Relaxed point defects in ZnSnN2 (P-4m2)

Each is one defect in a periodic cell, named by the atoms that it adds and removes. Nearby atoms may have rearranged, and its site needn't be the most stable one. Unless it was free, the lattice is the bulk crystal's, which may come from another functional.

One interstitial Sn atom (N32Sn17Zn16, charge +3, atomic moments summing to 0.8 μB), loosely relaxed in r2SCAN+rVV10:
65
Lattice="-6.7496 -6.7496 0 6.7496 -6.7496 0 0 -6.7496 9.3624" pbc="T T T"
Zn 6.151 -7.226 0.015
Zn 0.09 -6.742 0.014
Zn 3.282 -6.742 0.014
Sn -5.026 -6.108 0.411
N -0.015 -5.068 1.134
N 3.385 -5.072 1.136
N -3.331 -8.562 1.244
N 0.006 -8.414 1.162
N 3.359 -8.408 1.163
N -0.045 -1.794 1.238
N 0.158 -11.676 1.278
N -3.534 -4.888 1.298
Sn -1.684 -11.847 2.333
Sn -1.693 -5.095 2.333
Sn 1.686 -5.009 2.33
Sn -1.613 -8.49 2.44
Sn 4.987 -8.488 2.432
Sn -5.066 -8.37 2.409
Sn 1.685 -8.342 2.368
Sn 1.678 -11.607 2.836
N -1.667 -13.512 3.537
N -1.651 -10.191 3.549
N 5.024 -10.185 3.547
N -5.061 -10.08 3.522
N -1.71 -6.761 3.537
N 1.685 -6.665 3.552
N 1.688 -13.465 3.666
N 1.683 -9.863 3.774
Zn -3.362 -10.102 4.615
Zn -0.014 -3.354 4.609
Zn -3.365 -13.468 4.654
Zn -0.04 -13.49 4.733
Zn 3.414 -13.49 4.735
Zn -0.013 -6.72 4.656
Zn -0.072 -10.08 4.778
Zn 3.441 -10.082 4.771
N -3.321 -11.77 5.736
N -0.068 -5.02 5.735
N 0.034 -15.207 5.769
N -0.003 -11.791 5.833
N 3.368 -11.789 5.834
N -3.404 -8.455 5.778
N -0.043 -8.377 5.82
N 3.41 -8.38 5.816
Sn -5.068 -11.672 6.765
Sn -1.63 -15.224 6.933
Sn 1.686 -8.477 6.924
Sn 1.688 -15.174 7
Sn -1.702 -11.775 7.002
Sn 1.684 -11.806 7.025
Sn 5.068 -11.775 7.003
Sn -1.742 -8.467 6.953
N -5.075 -13.402 7.878
N -1.519 -13.503 8.111
N 4.895 -13.496 8.122
N -1.671 -16.851 8.226
N 1.686 -16.9 8.18
N 1.686 -13.501 8.192
N -1.707 -10.107 8.229
N 1.685 -10.094 8.212
Zn 0.02 -16.8 9.35
Zn 3.355 -16.788 9.347
Zn -0.004 -10.177 9.336
Zn 3.374 -10.189 9.333
Zn -2.75 -14.054 9.35

N in place of one Zn atom (N33Sn16Zn15, charge +1), loosely relaxed in r2SCAN+rVV10:
64
Lattice="-6.7496 -6.7496 0 6.7496 -6.7496 0 0 -6.7496 9.3624" pbc="T T T"
Zn -3.369 -10.138 0.026
Zn 3.365 -10.137 0.025
Zn 0.002 -6.768 0.031
Zn -3.375 -6.74 0.107
Zn 3.371 -6.736 0.119
Zn -0.001 -3.412 0.081
N -0.003 -12.017 0.444
N 0 -8.505 1.14
N -3.395 -8.449 1.146
N 3.389 -8.447 1.147
N -3.425 -5.058 1.175
N -0.001 -5.117 1.194
N 3.419 -5.057 1.184
N 0 -1.781 1.202
Sn -1.566 -11.899 2.299
Sn 1.566 -11.901 2.297
Sn -1.698 -8.468 2.34
Sn 1.696 -8.472 2.345
Sn -5.089 -8.474 2.355
Sn 5.088 -8.471 2.352
Sn -1.714 -5.069 2.376
Sn 1.709 -5.07 2.382
N -1.659 -10.171 3.508
N 1.662 -10.181 3.509
N -1.687 -6.781 3.537
N 1.68 -6.785 3.542
N -1.706 -13.544 3.57
N 1.701 -13.544 3.566
N -5.018 -10.144 3.601
N 5.008 -10.141 3.596
Zn -0.008 -16.842 4.652
Zn -0.001 -13.499 4.678
Zn -3.309 -10.123 4.689
Zn 0.001 -10.143 4.678
Zn 3.314 -10.128 4.701
Zn -3.361 -6.754 4.673
Zn -0.005 -6.77 4.669
Zn 3.356 -6.762 4.672
N -0.001 -15.175 5.846
N -3.367 -11.832 5.849
N 3.353 -11.832 5.848
N 0.004 -8.448 5.835
N -0.015 -5.049 5.78
N -0.007 -11.821 5.852
N -3.28 -8.397 5.893
N 3.285 -8.399 5.897
Sn -1.716 -15.143 7.008
Sn 1.722 -15.134 7.002
Sn -5.083 -11.718 6.956
Sn 5.066 -11.742 6.975
Sn -1.685 -11.805 7.055
Sn 1.674 -11.802 7.055
Sn -1.603 -8.449 7.111
Sn 1.61 -8.443 7.117
N -1.719 -16.836 8.189
N 1.72 -16.825 8.182
N -1.744 -13.492 8.258
N 1.748 -13.488 8.259
N -5.478 -13.365 8.304
N 5.468 -13.398 8.341
N -1.679 -10.137 8.275
N 1.675 -10.137 8.276
N 0.001 -19.774 8.908
Zn 0.003 -16.756 9.204

N in place of one Zn atom (N33Sn16Zn15, charge -1), loosely relaxed in r2SCAN+rVV10:
64
Lattice="-6.7496 -6.7496 0 6.7496 -6.7496 0 0 -6.7496 9.3624" pbc="T T T"
Zn -3.273 -6.718 0.154
N 0.318 -13.069 0.458
N 0.122 -11.746 1.083
N -0.011 -8.477 1.113
N 3.348 -8.444 1.118
N 0.024 -5.152 1.11
N 3.366 -5.059 1.084
N -3.38 -8.452 1.151
N -3.289 -5.008 1.192
N -0.019 -2.04 1.26
Sn -1.684 -11.848 2.249
Sn -5.105 -8.47 2.318
Sn -1.68 -8.457 2.336
Sn 5.061 -8.475 2.296
Sn 1.676 -8.419 2.317
Sn 1.698 -5.062 2.318
Sn 1.805 -11.77 2.404
Sn -1.596 -5.04 2.379
N -1.672 -13.505 3.461
N 1.684 -13.503 3.501
N -5.028 -10.152 3.549
N -1.662 -10.183 3.473
N 1.669 -10.087 3.548
N -1.679 -6.767 3.524
N 1.692 -6.748 3.522
N 5.025 -10.121 3.586
Zn -0.012 -13.494 4.647
Zn -3.353 -10.16 4.659
Zn -0.013 -10.132 4.687
Zn 3.353 -10.106 4.708
Zn -3.37 -6.761 4.668
Zn -0.001 -6.755 4.686
Zn 3.392 -6.754 4.652
Zn 0.007 -3.377 4.668
N -0.022 -15.171 5.792
N -3.368 -11.823 5.782
N -0.016 -11.827 5.804
N 3.345 -11.811 5.784
N -3.369 -8.464 5.762
N -0.032 -8.462 5.793
N 3.339 -8.429 5.804
N -0.009 -5.05 5.806
Sn -1.721 -15.204 6.977
Sn 1.694 -15.199 6.952
Sn -5.065 -11.968 7.035
Sn -1.706 -11.82 6.993
Sn 1.678 -11.785 6.996
Sn 5.048 -11.841 6.995
Sn -1.695 -8.427 7.019
Sn 1.627 -8.246 7.057
N 1.716 -16.901 8.127
N 4.927 -13.501 8.139
N 1.691 -10.064 8.15
N -1.687 -16.881 8.188
N -1.771 -13.518 8.201
N 1.629 -13.507 8.165
N -1.698 -10.146 8.188
Zn 0.046 -16.824 9.232
N -5.399 -13.243 9.162
Zn -0.025 -13.546 9.322
Zn 3.338 -13.513 9.303
Zn 0.007 -10.183 9.294
Zn -3.383 -10.124 9.325
Zn 3.357 -10.1 9.309

N in place of one Zn atom (N33Sn16Zn15, charge -3), loosely relaxed in r2SCAN+rVV10:
64
Lattice="-6.7496 -6.7496 0 6.7496 -6.7496 0 0 -6.7496 9.3624" pbc="T T T"
Zn -3.382 -10.119 0.005
Zn 0.026 -10.131 0
Zn -0.032 -6.788 0.019
Zn -3.398 -6.744 0.022
Zn 3.085 -6.678 0.072
N 3.263 -8.439 1.091
N 0.008 -11.703 1.186
N -3.321 -8.436 1.16
N 0.027 -8.441 1.164
N 0.012 -5.167 1.192
N -3.392 -5.069 1.174
N 3.307 -5.017 1.201
N 0.23 -2.121 1.315
Sn 5.175 -8.289 1.932
Sn -1.673 -11.778 2.298
Sn -1.648 -8.413 2.349
Sn 1.652 -11.832 2.35
Sn -4.964 -8.465 2.424
Sn 1.692 -8.465 2.394
Sn -1.693 -4.998 2.356
Sn 1.656 -5.034 2.446
N -1.671 -13.52 3.409
N 5.033 -9.987 3.411
N -1.686 -10.094 3.549
N -1.675 -6.72 3.542
N 1.733 -13.503 3.591
N 1.682 -10.144 3.595
N 1.686 -6.768 3.587
N -4.992 -10.134 3.683
Zn -0.032 -13.516 4.611
Zn 3.431 -10.087 4.625
Zn 6.686 -10.064 4.596
Zn 3.439 -6.795 4.628
Zn -0.017 -10.099 4.701
Zn -3.311 -6.76 4.738
Zn -0.015 -6.753 4.713
Zn -3.3 -10.118 4.754
N -0.009 -15.169 5.801
N -3.327 -11.848 5.783
N -0.014 -11.826 5.783
N 3.427 -11.778 5.801
N 3.38 -8.449 5.818
N 0.008 -5.017 5.778
N -3.285 -8.442 5.914
N -0.022 -8.419 5.885
Sn 1.707 -11.803 6.936
Sn -1.69 -15.18 7.018
Sn 1.698 -15.186 6.984
Sn -1.681 -11.884 7.021
Sn -5.042 -11.829 6.982
Sn 5.105 -11.763 7.045
Sn 1.692 -8.391 7.068
Sn -1.61 -8.484 7.225
N 1.561 -13.48 8.14
N 1.685 -16.873 8.167
N -1.682 -16.823 8.241
N -4.942 -13.457 8.162
N -1.689 -13.536 8.244
N 4.634 -13.384 8.206
N 1.717 -10.152 8.168
N -1.694 -10.278 8.275
N 5.566 -14.189 9.012
Zn 0.062 -10.254 9.343
Zn 3.333 -16.909 9.36

N in place of one Sn atom (N33Sn15Zn16, charge +1), loosely relaxed in r2SCAN+rVV10:
64
Lattice="-6.7496 -6.7496 0 6.7496 -6.7496 0 0 -6.7496 9.3624" pbc="T T T"
Zn -3.357 -10.111 0.013
Zn 0.096 -10.14 0.038
Zn -0.008 -6.751 0.004
Zn 3.393 -6.762 0.014
Zn -6.653 -6.735 0.041
Zn -0.008 -3.373 0.002
N -3.328 -5.062 1.004
N -0.044 -8.464 1.14
N 3.35 -8.471 1.136
N -3.4 -8.403 1.136
N 0.036 -5.062 1.132
N 3.449 -5.061 1.146
N -0.045 -1.662 1.14
N 0.357 -11.813 1.556
Sn -1.77 -5.061 2.228
Sn 1.652 -8.579 2.278
Sn 5.025 -8.461 2.346
Sn -1.724 -8.415 2.346
Sn -5.099 -8.295 2.278
Sn 1.709 -5.061 2.325
Sn -1.662 -11.811 2.406
N 1.231 -11.813 2.657
N 1.555 -12.987 3.296
N 1.556 -10.637 3.296
N -1.69 -13.515 3.546
N 5.029 -10.155 3.511
N -1.69 -10.108 3.547
N -5.062 -10.032 3.485
N 1.688 -6.84 3.484
N -1.72 -6.719 3.51
Zn 3.381 -13.369 4.64
Zn 3.381 -10.255 4.64
Zn -0.007 -6.737 4.622
Zn -0.008 -3.383 4.622
Zn -0.085 -13.451 4.736
Zn -0.086 -10.169 4.737
Zn -3.411 -10.089 4.674
Zn 3.34 -6.784 4.673
N 0.03 -15.176 5.758
N -3.377 -11.812 5.785
N 3.363 -8.517 5.763
N -3.387 -8.356 5.764
N 0.029 -8.443 5.758
N -0.008 -5.06 5.789
N -0.004 -11.811 5.863
N 3.364 -11.812 5.883
Sn -1.671 -15.227 6.98
Sn 1.695 -15.175 7.005
Sn -5.065 -11.812 6.987
Sn 5.086 -11.813 7.035
Sn -1.671 -8.394 6.981
Sn 1.696 -8.446 7.004
Sn -1.72 -11.813 7.054
Sn 1.679 -11.812 7.077
N 1.694 -16.875 8.184
N -5.057 -13.498 8.184
N -1.667 -13.55 8.17
N 1.702 -13.516 8.241
N -1.668 -10.074 8.169
N 1.702 -10.106 8.239
N -1.627 -16.89 8.26
N 5.122 -13.482 8.262
Zn -3.371 -13.445 9.35
Zn -3.37 -10.178 9.351

N in place of one Sn atom (N33Sn15Zn16, charge -1), loosely relaxed in r2SCAN+rVV10:
64
Lattice="-6.7496 -6.7496 0 6.7496 -6.7496 0 0 -6.7496 9.3624" pbc="T T T"
Zn -6.666 -6.763 0.001
Zn -3.456 -6.764 0.004
Zn -0.001 -6.755 0.036
Zn 3.384 -6.758 0.032
Zn 0.135 -10.163 0.08
Zn 3.242 -10.172 0.083
N -3.366 -8.465 1.105
N -0.008 -1.712 1.104
N 0.029 -8.457 1.157
N 3.351 -8.462 1.157
N -0.094 -5.065 1.176
N 3.479 -5.071 1.168
N 0.477 -11.932 1.342
N -3.831 -5.183 1.332
N 1.696 -12.068 2.177
Sn -1.497 -11.827 2.348
Sn -1.683 -8.463 2.311
Sn 5.064 -8.462 2.313
Sn -5.064 -8.348 2.302
Sn 1.695 -5.03 2.334
Sn 1.691 -8.489 2.431
Sn -1.865 -5.08 2.354
N 1.692 -13.101 3.163
N -1.659 -13.52 3.512
N -5.062 -10.062 3.507
N -1.672 -10.141 3.522
N 5.047 -10.139 3.526
N -1.711 -6.775 3.516
N 1.69 -6.702 3.535
N 1.684 -10.014 3.695
Zn 0.044 -13.394 4.595
Zn 3.335 -13.395 4.599
Zn -3.374 -10.101 4.647
Zn 0.001 -3.35 4.646
Zn 0.024 -10.12 4.668
Zn 3.348 -10.11 4.671
Zn -0.008 -6.753 4.66
Zn 3.39 -6.751 4.659
N 0.023 -15.117 5.764
N -3.359 -11.792 5.793
N -0.009 -11.807 5.848
N 3.385 -11.804 5.844
N -3.392 -8.37 5.778
N -0.013 -5.043 5.789
N -0.055 -8.427 5.853
N 3.438 -8.413 5.864
Sn 1.688 -15.174 7.001
Sn -5.061 -11.822 6.966
Sn -1.704 -11.814 7.037
Sn 1.689 -11.819 7.029
Sn 5.082 -11.811 7.034
Sn 1.69 -8.467 6.969
Sn -1.639 -15.174 7.063
Sn -1.724 -8.427 7.061
N -5.06 -13.514 8.149
N 1.687 -16.886 8.165
N 1.69 -13.505 8.239
N 1.688 -10.134 8.225
N -1.594 -16.893 8.273
N -1.714 -13.478 8.279
N 5.094 -13.477 8.271
N -1.781 -10.146 8.269
Zn -0.032 -10.153 9.354
Zn 3.406 -10.155 9.355

N in place of one Sn atom (N33Sn15Zn16, charge -3), loosely relaxed in r2SCAN+rVV10:
64
Lattice="-6.7496 -6.7496 0 6.7496 -6.7496 0 0 -6.7496 9.3624" pbc="T T T"
Zn -3.397 -6.792 0.021
Zn -0.006 -6.741 0.018
Zn 3.315 -6.746 0.031
Zn -0.002 -3.393 0.029
Zn 3.332 -3.395 0.041
Zn -0.054 -0.107 0.022
N -3.087 -5.065 0.803
N 0.902 -11.586 0.998
N 3.276 -5.072 1.136
N -3.416 -8.463 1.167
N -0.013 -8.429 1.186
N 3.339 -8.426 1.166
N 0.015 -5.07 1.156
N -0.021 -1.708 1.199
N 1.678 -11.663 1.837
Sn -1.622 -11.914 2.181
Sn -1.755 -5.084 2.27
Sn -1.723 -8.486 2.371
Sn 1.676 -8.474 2.432
Sn -5.08 -8.377 2.437
Sn 5.022 -8.447 2.391
Sn 1.663 -5.056 2.366
N -1.741 -10.206 3.51
N 5.034 -10.175 3.535
N -1.708 -6.756 3.52
N -1.783 -13.526 3.592
N -5.088 -10.146 3.567
N 1.658 -6.718 3.567
N 1.631 -13.583 3.676
N 1.647 -9.993 3.695
Zn -0.037 -13.466 4.631
Zn 3.311 -13.441 4.602
Zn -0.029 -10.191 4.613
Zn 3.31 -10.164 4.639
Zn -3.381 -10.165 4.665
Zn -0.03 -6.748 4.658
Zn 3.333 -6.744 4.713
Zn -0.033 -3.403 4.657
N -0.053 -15.228 5.804
N -3.354 -8.439 5.788
N -0.038 -8.42 5.807
N -3.398 -11.819 5.891
N -0.062 -11.819 5.862
N 3.37 -11.812 5.859
N 3.359 -8.444 5.86
N -0.026 -5.073 5.857
Sn 1.679 -15.15 6.908
Sn -1.705 -15.211 7.014
Sn 1.653 -11.81 7.005
Sn -1.702 -8.417 6.998
Sn 1.646 -8.448 6.99
Sn -5.09 -11.811 7.062
Sn -1.712 -11.821 7.102
Sn 5.041 -11.821 7.051
N 1.708 -16.805 8.157
N -1.676 -13.559 8.217
N -5.126 -13.521 8.243
N 1.663 -13.515 8.181
N -1.649 -10.072 8.2
N 1.671 -10.121 8.207
N -1.686 -16.893 8.266
N 5.031 -13.5 8.25
Zn 0.042 -16.658 9.255
Zn 3.396 -16.832 9.353

N in place of one Sn atom (N33Sn15Zn16, charge +2, atomic moments summing to 0.7 μB), loosely relaxed in r2SCAN+rVV10:
64
Lattice="-6.7496 -6.7496 0 6.7496 -6.7496 0 0 -6.7496 9.3624" pbc="T T T"
Zn -3.367 -10.117 0.013
Zn 0.08 -10.128 0.03
Zn 3.383 -6.756 0.014
Zn -6.67 -6.747 0.031
N -3.15 -5.06 0.892
N -0.056 -8.456 1.135
N 3.338 -8.469 1.146
N -3.411 -8.403 1.145
N 0.038 -5.062 1.131
N -0.057 -1.669 1.135
N 3.44 -5.062 1.151
N 0.356 -11.812 1.549
Sn 1.633 -8.561 2.28
Sn -1.728 -8.426 2.345
Sn 5.022 -8.448 2.346
Sn -5.117 -8.313 2.279
Sn -1.666 -5.061 2.315
Sn 1.715 -5.062 2.339
Sn -1.666 -11.812 2.402
N 1.224 -11.812 2.65
N 1.585 -12.987 3.268
N 1.585 -10.635 3.269
N -1.686 -13.511 3.546
N -1.687 -10.112 3.546
N 5.021 -10.139 3.525
N -5.073 -10.035 3.494
N 1.677 -6.838 3.495
N -1.727 -6.734 3.523
Zn -0.075 -13.458 4.725
Zn 3.376 -13.377 4.656
Zn -0.076 -10.164 4.725
Zn 3.374 -10.245 4.658
Zn -3.411 -10.088 4.672
Zn 3.339 -6.785 4.672
Zn -0.008 -6.749 4.651
Zn -0.008 -3.374 4.65
N 0.015 -15.164 5.774
N -3.383 -11.811 5.777
N 0.007 -11.811 5.841
N 0.015 -8.458 5.775
N 3.356 -8.507 5.77
N -3.394 -8.365 5.768
N -0.013 -5.061 5.794
N 3.363 -11.812 5.883
Sn -1.684 -15.222 6.991
Sn 1.688 -15.173 7.008
Sn -5.068 -11.811 6.984
Sn -1.713 -11.812 7.016
Sn 5.08 -11.813 7.042
Sn -1.685 -8.401 6.991
Sn 1.687 -8.449 7.009
Sn 1.679 -11.812 7.074
N 1.689 -16.877 8.19
N -5.061 -13.494 8.191
N -1.68 -13.525 8.179
N 1.694 -13.514 8.242
N -1.68 -10.098 8.178
N 1.694 -10.109 8.241
N -1.64 -16.887 8.263
N 5.11 -13.487 8.264
Zn -3.374 -13.512 9.324
Zn -3.374 -10.108 9.323
Zn -0.004 -13.503 9.358
Zn -0.004 -10.121 9.357

N in place of one Sn atom (N33Sn15Zn16, charge -2, atomic moments summing to 0.7 μB), loosely relaxed in r2SCAN+rVV10:
64
Lattice="-6.7496 -6.7496 0 6.7496 -6.7496 0 0 -6.7496 9.3624" pbc="T T T"
Zn 3.372 -10.096 0.004
Zn -3.382 -6.778 0.014
Zn -0.001 -6.742 0.015
Zn 3.334 -6.747 0.024
Zn -0.001 -3.386 0.024
Zn 3.337 -3.379 0.033
N -3.198 -5.061 0.88
N 0.684 -11.74 1.04
N -0.018 -5.065 1.149
N 3.289 -5.065 1.135
N -3.405 -8.453 1.162
N -0.006 -8.432 1.182
N 3.347 -8.42 1.157
N -0.006 -1.686 1.185
N 1.513 -11.781 1.855
Sn -1.704 -11.834 2.295
Sn -1.782 -5.063 2.289
Sn -1.714 -8.451 2.362
Sn 1.684 -8.493 2.421
Sn -5.067 -8.379 2.429
Sn 5.034 -8.441 2.364
Sn 1.64 -5.058 2.363
N -1.736 -10.147 3.548
N 5.047 -10.147 3.531
N -1.698 -6.738 3.524
N -1.747 -13.505 3.567
N -5.078 -10.145 3.559
N 1.671 -6.728 3.552
N 1.65 -13.592 3.673
N 1.651 -10.036 3.658
Zn -0.009 -13.46 4.637
Zn 3.324 -13.438 4.613
Zn -0.005 -10.176 4.633
Zn 3.316 -10.173 4.618
Zn -3.395 -10.132 4.692
Zn -0.018 -6.745 4.66
Zn 3.343 -6.748 4.7
Zn -0.021 -3.383 4.662
N -0.043 -15.212 5.816
N -3.354 -8.426 5.815
N -0.035 -8.418 5.813
N 3.384 -8.448 5.829
N -0.016 -5.066 5.844
N -3.383 -11.815 5.864
N -0.047 -11.815 5.858
N 3.38 -11.809 5.858
Sn 1.68 -15.157 6.937
Sn -1.7 -15.208 7.022
Sn -5.074 -11.806 7.035
Sn 1.665 -11.806 7.007
Sn 5.055 -11.805 7.044
Sn 1.674 -8.469 6.958
Sn -1.695 -8.429 7.016
Sn -1.705 -11.81 7.082
N 1.697 -16.829 8.175
N -5.066 -13.532 8.187
N -1.672 -13.54 8.218
N 1.674 -13.507 8.194
N -1.665 -10.085 8.221
N 1.675 -10.118 8.209
N -1.684 -16.889 8.274
N 5.059 -13.485 8.26
Zn 0.045 -16.677 9.266
Zn 0.025 -6.933 9.274

Zn in place of one N atom (N31Sn16Zn17, charge +1), loosely relaxed in r2SCAN+rVV10:
64
Lattice="-6.7496 -6.7496 0 6.7496 -6.7496 0 0 -6.7496 9.3624" pbc="T T T"
Zn 3.279 -6.799 0.031
Zn -3.342 -6.726 0.031
Zn -0.012 -6.716 0.014
Zn -3.344 -3.397 0.03
Zn -0.012 -3.408 0.015
Zn 3.28 -3.322 0.031
Zn -1.436 -11.808 0.094
N -3.362 -8.428 1.155
N 0.006 -8.412 1.181
N 3.386 -8.444 1.153
N -3.372 -5.062 1.161
N -0.025 -5.062 1.158
N 3.356 -5.061 1.168
N 0.005 -1.712 1.182
Sn 1.567 -11.812 2.241
Sn 1.653 -5.063 2.349
Sn 1.71 -8.456 2.377
Sn -5.039 -8.42 2.378
Sn -1.69 -8.44 2.372
Sn 5.057 -8.435 2.371
Sn -1.713 -5.063 2.359
Sn -1.667 -11.812 2.51
N 1.689 -13.49 3.547
N -5.042 -10.124 3.539
N 1.688 -10.134 3.547
N 1.708 -6.752 3.538
N -1.676 -13.529 3.621
N -1.675 -10.096 3.622
N 5.072 -10.122 3.559
N -1.676 -6.754 3.56
Zn -6.722 -10.095 4.649
Zn 3.355 -10.121 4.636
Zn -3.394 -6.757 4.636
Zn 0.031 -6.778 4.65
Zn 0.047 -13.504 4.711
Zn -3.395 -10.13 4.706
Zn 0.047 -10.117 4.713
Zn 3.354 -6.747 4.707
N 0.01 -15.204 5.84
N -3.369 -11.813 5.841
N -0.002 -11.812 5.841
N 3.313 -11.813 5.761
N -3.361 -8.428 5.818
N 0.01 -8.418 5.842
N 3.387 -8.449 5.818
N 0.068 -5.062 5.751
Sn 5.064 -11.812 6.765
Sn -1.686 -15.169 7.007
Sn 1.711 -15.17 6.997
Sn -5.052 -11.813 7.022
Sn -1.682 -11.812 7.036
Sn 1.682 -11.811 7.029
Sn -1.686 -8.454 7.009
Sn 1.711 -8.453 6.999
N -1.685 -16.952 8.179
N 1.725 -16.869 8.213
N -5.026 -13.505 8.217
N -1.681 -13.509 8.228
N 1.67 -13.503 8.218
N 5.065 -13.419 8.181
N -1.681 -10.116 8.228
N 1.67 -10.121 8.219
Zn 0.09 -16.577 9.232
Zn 0.088 -7.042 9.238

Zn in place of one N atom (N31Sn16Zn17, charge -1), loosely relaxed in r2SCAN+rVV10:
64
Lattice="-6.7496 -6.7496 0 6.7496 -6.7496 0 0 -6.7496 9.3624" pbc="T T T"
Zn 3.401 -10.09 0.016
Zn -3.348 -6.784 0.016
Zn 3.339 -6.763 0.031
Zn 3.336 -3.361 0.032
Zn -0.174 -11.813 0.421
N -3.313 -5.062 1.104
N -0.035 -5.063 1.116
N 3.237 -5.062 1.138
N -3.388 -8.442 1.193
N -0.012 -8.375 1.22
N 3.363 -8.431 1.193
N -0.011 -1.749 1.222
Sn 1.652 -11.812 2.213
Sn -1.759 -11.812 2.329
Sn -1.693 -5.061 2.328
Sn 1.613 -5.062 2.346
Sn -1.719 -8.457 2.413
Sn -5.056 -8.426 2.415
Sn 1.693 -8.448 2.414
Sn 5.031 -8.417 2.414
N 1.695 -13.452 3.546
N 1.695 -10.172 3.545
N 5.066 -10.145 3.548
N -1.686 -6.729 3.547
N -1.762 -13.486 3.611
N -5.11 -10.141 3.562
N -1.76 -10.137 3.61
N 1.636 -6.734 3.562
Zn -0.016 -13.453 4.64
Zn -0.015 -10.176 4.64
Zn -3.45 -13.438 4.708
Zn 3.387 -13.41 4.668
Zn -3.446 -10.182 4.708
Zn 3.388 -10.211 4.667
Zn 6.726 -10.155 4.714
Zn -0.028 -6.72 4.714
N 3.359 -8.467 5.701
N -3.389 -8.405 5.702
N -0.019 -15.164 5.772
N -0.014 -11.814 5.842
N -0.019 -8.462 5.771
N -3.467 -11.81 5.924
N 3.421 -11.81 5.919
N -0.015 -5.063 5.879
Sn -1.738 -15.133 6.921
Sn 1.709 -15.108 6.899
Sn -1.737 -8.491 6.922
Sn 1.708 -8.516 6.899
Sn -1.717 -11.811 7.025
Sn 1.681 -11.812 7.033
Sn -5.147 -11.811 7.183
Sn 5.111 -11.811 7.164
N -1.735 -16.751 8.218
N 1.765 -16.725 8.164
N -4.984 -13.649 8.163
N 5.018 -13.622 8.218
N -1.688 -13.506 8.196
N 1.671 -13.507 8.206
N -1.687 -10.117 8.197
N 1.668 -10.117 8.206
Zn 0.047 -16.355 9.089
Zn 0.049 -7.269 9.093
Zn -0.016 -13.466 9.343
Zn -0.017 -10.158 9.346

Zn in place of one N atom (N31Sn16Zn17, charge +2, atomic moments summing to 0.7 μB), relaxed in r2SCAN+rVV10:
64
Lattice="-6.7496 -6.7496 0 6.7496 -6.7496 0 0 -6.7496 9.3624" pbc="T T T"
Zn 3.463 -10.061 0.039
Zn -3.289 -6.807 0.04
Zn -0.007 -6.715 0.026
Zn 3.323 -6.737 0.032
Zn -0.006 -3.4 0.027
Zn 3.323 -3.381 0.032
Zn 1.433 -11.808 0.167
N 3.327 -5.059 1.147
N -3.401 -8.442 1.168
N -0.014 -8.409 1.193
N 3.35 -8.427 1.168
N -3.404 -5.059 1.185
N -0.017 -5.058 1.169
N -0.015 -1.707 1.194
Sn -1.633 -11.81 2.224
Sn -5.069 -8.432 2.387
Sn -1.718 -8.446 2.378
Sn 1.681 -8.438 2.386
Sn 5.031 -8.425 2.38
Sn -1.686 -5.06 2.373
Sn 1.676 -5.059 2.363
Sn 1.693 -11.809 2.612
N -1.683 -13.465 3.525
N -1.681 -10.154 3.524
N -5.086 -10.123 3.563
N 5.016 -10.115 3.558
N -1.734 -6.755 3.556
N 1.662 -6.746 3.561
N 1.676 -13.551 3.665
N 1.677 -10.068 3.666
Zn -3.365 -10.136 4.628
Zn 3.381 -6.73 4.628
Zn -0.055 -13.504 4.729
Zn -0.054 -10.114 4.73
Zn 6.709 -10.098 4.659
Zn -0.042 -6.77 4.655
Zn 3.386 -13.517 4.753
Zn 3.386 -10.101 4.757
N -3.333 -11.808 5.777
N -0.019 -11.809 5.849
N -3.417 -8.497 5.84
N -0.035 -8.409 5.85
N 3.332 -8.37 5.84
N -0.079 -5.06 5.767
N -0.035 -15.207 5.851
N 3.353 -11.81 5.856
Sn -5.079 -11.809 6.789
Sn -1.733 -15.162 7.012
Sn 1.655 -15.181 7.027
Sn -1.695 -11.809 7.043
Sn 1.665 -11.809 7.045
Sn 5.04 -11.81 7.035
Sn -1.732 -8.456 7.012
Sn 1.654 -8.436 7.027
N 1.654 -16.971 8.221
N -1.751 -16.859 8.217
N -1.686 -13.497 8.233
N 1.66 -13.514 8.234
N 4.999 -13.509 8.218
N -5.097 -13.396 8.221
N -1.684 -10.121 8.233
N 1.661 -10.104 8.233
Zn -0.128 -16.58 9.252
Zn -0.128 -7.033 9.256

Sn in place of one N atom (N31Sn17Zn16, charge +1), relaxed in r2SCAN+rVV10:
64
Lattice="-6.7496 -6.7496 0 6.7496 -6.7496 0 0 -6.7496 9.3624" pbc="T T T"
Zn -3.397 -10.103 0.038
Zn 3.405 -10.1 0.032
Zn -3.347 -6.767 0.032
Zn 3.354 -6.766 0.037
Sn -0.054 -11.809 0.55
N -3.289 -5.059 1.146
N -0.01 -5.059 1.119
N -3.373 -8.434 1.194
N 0.004 -8.39 1.234
N 3.376 -8.434 1.194
N 3.259 -5.06 1.153
N 0.003 -1.727 1.235
Sn -1.647 -5.06 2.348
Sn 1.818 -11.808 2.43
Sn -5.034 -8.43 2.421
Sn -1.709 -8.439 2.419
Sn 1.715 -8.437 2.421
Sn 5.04 -8.429 2.419
Sn 1.624 -5.06 2.358
Sn -1.86 -11.809 2.464
N -1.733 -13.51 3.635
N 1.729 -13.502 3.621
N -5.094 -10.139 3.567
N -1.734 -10.107 3.636
N 1.728 -10.114 3.622
N 5.091 -10.143 3.562
N -1.657 -6.726 3.562
N 1.656 -6.729 3.568
Zn -0.003 -16.893 4.722
Zn -3.436 -13.459 4.714
Zn 0 -13.463 4.681
Zn 3.435 -13.442 4.701
Zn -3.438 -10.162 4.715
Zn 0 -10.153 4.681
Zn 3.434 -10.177 4.702
Zn -0.002 -6.723 4.725
N 3.377 -8.452 5.733
N -3.373 -8.417 5.731
N -0.004 -15.171 5.797
N -0.004 -8.446 5.798
N -3.406 -11.811 5.892
N 0.003 -11.808 5.852
N 3.406 -11.81 5.896
N 0 -5.058 5.887
Sn -1.723 -15.117 6.931
Sn 1.727 -15.108 6.913
Sn -1.725 -8.501 6.93
Sn 1.727 -8.51 6.914
Sn -1.688 -11.809 7.042
Sn 1.692 -11.809 7.046
Sn -5.08 -11.809 7.101
Sn 5.086 -11.809 7.1
N -1.728 -16.766 8.198
N 1.761 -16.757 8.169
N -4.992 -13.611 8.17
N 5.021 -13.601 8.196
N -1.68 -13.504 8.221
N 1.69 -13.508 8.221
N -1.679 -10.114 8.22
N 1.689 -10.11 8.221
Zn 0.034 -16.225 9.016
Zn 0.032 -7.39 9.016
Zn 0.004 -13.453 9.35
Zn 0.004 -10.165 9.351
